Relaxed structures: amorphous Zr50Ti35La15 oxide

A learned potential made each cell by melting and quenching, and DFT then relaxed it at 0 K.

A cell of the glass, with its volume free (La6O67Ti12Zr17), relaxed in r2SCAN+rVV10:
102
Lattice="10.9423 0 0 0 10.9423 0 0 0 10.9423" pbc="T T T"
O 1.013 5.914 0.021
Ti 5.905 2.714 0.148
O 6.933 7.044 0.107
O 7.722 2.365 0.437
O 3.319 7.62 0.643
O 1.203 10.937 0.609
Zr 10.086 6.472 0.782
O 10.333 1.92 0.911
Zr 5.138 6.429 0.871
O 0.731 8.392 0.927
O 6.248 4.545 0.983
O 9.48 4.553 0.966
O 5.563 9.251 0.96
O 2.234 2.324 1.201
Ti 5.19 10.922 1.336
Zr 2.498 9.378 1.498
O 9.286 10.49 1.501
O 3.754 5.04 1.724
Zr 2.062 6.147 1.696
Ti 8.845 1.358 1.793
O 5.018 2.161 1.758
La 7.636 8.828 1.86
Zr 7.866 4.545 2.203
Zr 0.913 1.18 2.344
O 8.507 6.545 2.338
O 6.769 0.27 2.37
O 3.759 10.597 2.528
Zr 3.367 3.221 2.703
O 0.227 6.427 2.712
O 1.563 4.354 2.797
O 5.157 7.129 2.831
O 7.907 2.627 2.955
O 2.544 7.811 2.985
O 10.09 1.405 3.283
O 1.177 10.157 3.276
O 2.259 1.804 3.714
Zr 6.384 1.712 3.942
O 6.89 4.993 4.012
Ti 0.277 4.847 4.06
Zr 0.753 8.053 4.138
O 9.772 8.593 4.076
O 7.058 8.746 4.114
O 4.866 3.142 4.166
O 9.509 4.324 4.227
Ti 4.225 7.233 4.386
O 3.737 5.377 4.78
O 5.16 0.429 4.925
La 8.274 6.875 4.859
O 7.694 0.39 5.036
La 2.959 10.705 4.995
La 10.035 10.85 5.028
Ti 5.507 4.608 5.191
O 0.206 6.332 5.239
Ti 6.407 9.945 5.25
O 2.502 7.518 5.364
O 4.677 8.831 5.411
O 1.219 4.064 5.474
O 5.72 6.544 5.622
O 7 2.932 5.709
O 0.681 9.168 5.973
O 10.321 2.039 6.111
Zr 8.974 3.451 6.111
O 1.795 0.957 6.433
Zr 2.109 5.78 6.351
O 8.615 5.372 6.697
O 6.855 9.262 6.872
O 5.2 3.953 6.973
Zr 1.112 2.599 7.131
O 9.565 10.2 7.248
Zr 5.327 7.793 7.271
Ti 10.745 8.788 7.529
Ti 6.422 2.505 7.603
O 3.673 6.461 7.603
O 10.416 4.04 7.787
O 2.472 4.131 7.757
O 0.761 6.723 7.794
O 9.262 7.678 7.752
O 6.069 0.729 7.939
O 8.21 2.264 7.902
Ti 9.942 5.877 7.957
Zr 7.987 10.783 8.332
O 6.626 6.775 8.359
O 4.289 9.057 8.54
O 3.502 0.905 8.59
Zr 4.223 4.423 8.764
O 0.609 9.252 9.089
O 0.9 2.092 9.177
O 6.123 3.369 9.229
Ti 4.68 10.759 9.229
La 2.446 7.547 9.417
O 7.328 9.288 9.449
Ti 7.8 7.499 9.524
O 9.257 5.863 9.634
O 9.324 0.309 9.739
La 9.631 3.001 9.933
O 4.285 5.926 10.034
O 3.859 3.035 10.223
Zr 2.441 1.511 10.301
O 5.731 0.833 10.564
Zr 10.468 9.903 10.834
O 3.535 10.569 10.815
O 9.287 8.186 10.873

A cell of the glass, with its volume free (La4O64Ti12Zr17), relaxed in r2SCAN+rVV10:
97
Lattice="10.7178 0 0 0 10.7178 0 0 0 10.7178" pbc="T T T"
O 4.483 1.379 0.121
La 7.173 5.051 0.192
O 4.378 9.414 0.194
O 6.706 7.83 0.312
Ti 10.653 3.753 0.45
O 4.193 3.978 0.729
O 0.922 5.328 0.736
O 10.186 10.427 0.696
O 2.309 0.003 1.045
O 6.94 2.893 1.248
O 10.187 7.38 1.379
La 8.111 9.189 1.431
O 0.074 2.372 1.609
O 9.203 4.734 1.735
O 3.209 6.167 1.667
Zr 5.414 1.762 1.804
La 3.103 8.549 1.948
Zr 0.829 0.475 2.242
Ti 4.175 4.783 2.36
O 5.998 5.363 2.404
O 6.745 0.39 2.465
La 8.639 2.363 2.671
Ti 9.593 6.211 2.734
O 8.164 7.372 2.885
O 4.221 0.554 3.116
O 2.692 3.83 3.168
O 9.58 0.281 3.319
O 1.355 9.52 3.27
O 5.094 3.159 3.364
O 4.888 8.612 3.43
O 1.682 1.486 3.823
Ti 5.67 10.229 3.98
O 0.07 5.574 4.1
O 2.386 7.319 4.223
O 7.488 9.481 4.235
Zr 6.244 4.815 4.337
O 8.249 5.511 4.306
Zr 3.546 2.122 4.405
O 4.188 5.567 4.368
Zr 2.049 5.22 4.531
O 7.635 3.178 4.618
O 9.867 8.426 4.621
Ti 9.119 10.259 4.929
O 10.345 2.772 5.004
Zr 7.951 7.536 5.026
O 5.573 1.212 5.095
Zr 1.085 8.709 5.094
Zr 4.287 7.55 5.272
O 6.186 6.636 5.424
Ti 0.944 1.618 5.653
O 2.357 3.432 5.713
Zr 9.287 4.37 5.718
O 5.287 9.407 5.691
O 0.212 10.602 5.676
O 2.945 0.884 5.968
O 8.197 0.713 6.054
Ti 6.836 2.155 6.074
O 5.707 3.821 6.211
O 2.82 8.8 6.272
O 2.045 5.862 6.506
O 8.816 6.382 6.595
O 8.421 8.9 6.686
O 8.286 3.182 7.13
Zr 4.148 10.394 7.08
O 0.411 8.014 7.181
O 4.284 6.864 7.302
O 0.856 2.174 7.397
O 10.469 4.462 7.359
O 6.239 1.213 7.576
Zr 1.731 4.126 7.629
Ti 9.45 7.651 7.797
Zr 5.255 4.993 7.855
Zr 7.761 10.438 8.049
Zr 2.36 7.505 8.077
O 6.04 9.359 8.246
Zr 9.799 2.745 8.439
O 4.032 1.021 8.609
O 3.516 4.358 8.649
O 3.394 9.262 8.647
O 9.551 0.757 8.671
O 1.394 5.926 9.046
O 6.276 6.199 9.014
O 9.019 9.066 9.137
O 6.083 3.545 9.169
O 1.479 0.195 9.351
Ti 5.709 1.743 9.36
O 9.414 6.504 9.392
Zr 5.359 8.065 9.594
O 0.942 3.385 9.672
Ti 10.626 10.163 9.683
O 0.915 8.363 9.841
O 7.038 0.656 9.896
O 3.586 6.928 9.864
Ti 3.249 10.712 10.079
O 9.11 3.522 10.174
Ti 0.118 6.83 10.408
Zr 2.815 5.207 10.518

A cell of the glass, with its volume free (La6O67Ti12Zr17), relaxed in r2SCAN+rVV10:
102
Lattice="10.8662 0 0 0 10.8662 0 0 0 10.8662" pbc="T T T"
O 1.945 4.863 0.036
Ti 7.237 5.749 0.055
O 5.675 9.425 0.23
O 0.469 10.425 0.277
O 7.596 3.88 0.418
O 5.673 6.791 0.359
Ti 2.3 0.337 0.612
O 2.903 9.346 0.579
La 9.211 2.255 0.669
Ti 6.002 0.285 0.87
O 4.111 0.705 0.851
O 0.392 7.809 0.867
O 3.181 6.842 1.119
O 2.076 2.198 1.326
O 5.811 2.261 1.543
Zr 4.598 8.209 1.527
Ti 3.91 2.632 1.686
O 4.323 4.491 1.691
O 7.934 6.149 1.769
La 10.655 5.695 1.96
Ti 0.434 9.24 2.055
O 9.732 10.109 2.253
O 6.919 0.09 2.403
O 10.649 3.165 2.376
O 1.554 0.189 2.486
Ti 1.185 2.198 3.072
O 5.347 6.662 3.05
O 1.982 8.733 3.139
O 8.315 2.039 3.212
O 4.633 9.357 3.187
O 2.807 3.42 3.314
Ti 6.947 5.6 3.278
O 4.195 1.452 3.392
O 1.652 5.959 3.414
O 10.515 7.811 3.395
Zr 3.582 5.493 3.455
Zr 6.281 1.866 3.617
O 6.397 3.966 3.709
Zr 8.601 10.726 3.752
O 9.173 5.239 3.888
Zr 3.029 10.391 3.909
O 10.495 1.207 4.018
O 7.87 8.828 4.018
Zr 9.528 3.231 4.45
O 2.005 1.317 4.739
O 0.646 3.671 4.699
Zr 8.993 7.336 4.73
Zr 1.394 7.484 4.744
O 7.146 6.322 4.949
O 6.903 0.395 5.015
Ti 3.526 2.718 4.985
O 3.458 7.143 4.998
O 4.038 4.566 5.243
La 5.661 8.337 5.215
O 5.289 2.317 5.509
O 1.639 9.666 5.466
Ti 0.365 0.58 5.668
O 9.619 10.368 5.675
O 4.208 10.496 5.668
O 10.586 7.318 5.941
O 8.243 3.335 6.005
O 10.449 2.18 6.401
O 1.698 5.827 6.449
O 2.758 2.743 6.645
O 8.2 8.146 6.621
Zr 0.955 3.957 6.711
La 6.252 4.339 6.674
Zr 5.726 0.751 6.874
O 5.553 6.487 7.117
Ti 8.382 9.954 7.091
Zr 3.514 6.299 7.248
O 3.873 8.361 7.347
Zr 2.771 9.972 7.254
O 1.099 0.432 7.388
O 7.863 0.982 7.431
O 6.435 9.75 7.409
Ti 8.932 2.485 7.735
O 10.271 4.627 7.839
O 3.993 0.471 8.089
O 5.425 2.456 8.147
La 9.788 7.059 8.14
O 3.62 4.615 8.391
O 9.486 9.641 8.477
O 7.756 3.461 8.617
Zr 3.254 2.42 8.668
O 1.367 3.263 8.684
O 1.553 9.132 8.828
La 5.872 8.026 9.008
O 9.872 1.639 9.242
Zr 0.231 10.862 9.204
O 0.74 6.489 9.325
O 3.594 6.978 9.374
O 7.932 6.802 9.631
Ti 0.616 4.637 9.698
O 5.876 4.94 9.733
O 2.062 1 9.784
Zr 6.24 2.941 10.057
Zr 1.961 7.812 10.395
O 7.096 1.075 10.498
O 4.143 3.038 10.485
Zr 3.971 5.283 10.608
O 10.137 4.37 10.837
